Relaxed structures: GaSb/In0.8125Al0.1875As0.3125Sb0.6875 on GaSb(001)

Each layer is strained to the substrate's lattice, and an alloy is one quasirandom cell.

Bulk In0.8125Al0.1875As0.3125Sb0.6875, strained in its (001) plane (3 Al, 5 As, 13 In and 11 Sb atoms), relaxed in r2SCAN+rVV10:
32
Lattice="8.6394 0 0 0 8.6394 0 0 0 13.0617" pbc="T T T"
In 0.004 4.329 0.827
In 4.313 4.316 0.848
In 8.53 8.629 0.908
Al 4.448 8.636 0.956
Sb 6.484 4.332 2.541
Sb 2.241 8.62 2.469
As 6.395 8.611 2.481
Sb 2.153 4.342 2.557
In 6.498 2.054 4.102
In 2.113 2.147 4.217
In 6.438 6.567 4.186
In 2.205 6.494 4.297
As 8.59 2.157 5.693
As 8.607 6.489 5.696
Sb 4.349 2.165 5.88
As 4.362 6.469 5.871
In 8.636 0.004 7.191
In 8.547 4.325 7.246
Al 4.33 8.524 7.247
Al 4.425 4.43 7.33
As 6.39 4.346 8.817
Sb 2.237 8.622 8.821
Sb 6.408 8.629 8.832
Sb 2.24 4.34 8.852
In 6.42 2.256 10.444
In 6.439 6.397 10.472
In 2.218 2.133 10.567
In 2.199 6.51 10.599
Sb 8.6 2.15 12.182
Sb 8.597 6.492 12.194
Sb 4.368 2.052 12.329
Sb 4.368 6.582 12.332

A superlattice of the two layers (4 Al, 9 As, 24 Ga, 20 In and 39 Sb atoms), relaxed in r2SCAN:
96
Lattice="8.6394 0 0 0 8.6394 0 0 0 37.9198" pbc="T T T"
Ga 8.615 4.326 0.673
Ga 8.631 8.636 0.749
Ga 4.334 4.426 0.764
Ga 4.319 8.549 0.825
Sb 2.135 4.34 2.24
Sb 6.496 4.343 2.278
Sb 2.138 8.619 2.303
Sb 6.493 8.621 2.313
Ga 2.154 2.174 3.785
Ga 6.48 2.169 3.8
Ga 2.128 6.464 3.824
Ga 6.506 6.474 3.844
Sb 0.001 2.167 5.336
Sb 4.314 2.167 5.328
Sb 4.313 6.472 5.334
Sb 0.002 6.473 5.387
Ga 0.002 0.011 6.884
Ga 4.317 0 6.865
Ga 0.001 4.309 6.892
Ga 4.318 4.318 6.871
Sb 2.162 0.004 8.413
Sb 6.478 0.003 8.413
Sb 2.164 4.315 8.41
Sb 6.475 4.315 8.408
Ga 2.162 2.164 9.945
Ga 6.48 2.166 9.948
Ga 2.16 6.475 9.94
Ga 6.482 6.472 9.944
Sb 0.004 2.174 11.482
Sb 4.318 2.167 11.47
Sb 0.005 6.464 11.483
Sb 4.319 6.472 11.47
Ga 0.002 0 12.989
Ga 4.322 0.002 12.981
Ga 4.313 4.316 13.014
Ga 0.01 4.318 13.054
Sb 2.167 0.004 14.506
Sb 6.477 0.004 14.504
Sb 2.186 4.314 14.597
Sb 6.46 4.315 14.557
Ga 6.454 6.502 16.05
Ga 2.183 2.113 16.102
Ga 6.468 2.136 16.07
Ga 2.193 6.523 16.079
Sb 8.63 6.521 17.528
Sb 4.343 2.033 17.648
Sb 8.631 2.121 17.583
Sb 4.34 6.596 17.64
In 0.009 4.35 19.232
In 4.316 4.317 19.224
Al 4.429 8.631 19.372
In 8.56 8.609 19.371
Sb 6.479 4.336 20.937
Sb 2.259 8.614 20.925
As 6.388 8.604 20.892
Sb 2.166 4.346 20.959
In 6.494 2.056 22.51
In 2.117 2.161 22.641
In 6.434 6.562 22.605
In 2.211 6.479 22.732
As 8.587 2.159 24.109
As 8.605 6.485 24.121
Sb 4.354 2.169 24.303
As 4.366 6.465 24.303
In 8.634 0.006 25.618
In 8.549 4.322 25.676
Al 4.333 8.525 25.673
Al 4.428 4.427 25.761
As 6.389 4.343 27.246
Sb 2.246 4.338 27.285
Sb 2.241 8.622 27.251
Sb 6.404 8.629 27.266
In 6.413 2.261 28.88
In 6.428 6.391 28.905
In 2.225 2.132 29.006
In 2.207 6.509 29.035
Sb 8.598 2.159 30.608
Sb 8.594 6.483 30.616
Sb 4.371 2.063 30.785
Sb 4.369 6.571 30.789
In 0.008 4.331 32.326
In 4.308 4.314 32.399
In 8.513 8.629 32.376
Al 4.46 8.638 32.465
Sb 2.22 8.619 33.927
As 6.413 8.612 33.989
Sb 2.127 4.344 34.096
Sb 6.507 4.335 34.074
In 6.549 2.045 35.631
In 2.052 2.108 35.71
In 6.472 6.58 35.719
In 2.157 6.537 35.796
Sb 4.324 2.138 37.308
As 8.601 2.114 37.302
As 4.333 6.518 37.313
As 8.615 6.527 37.299
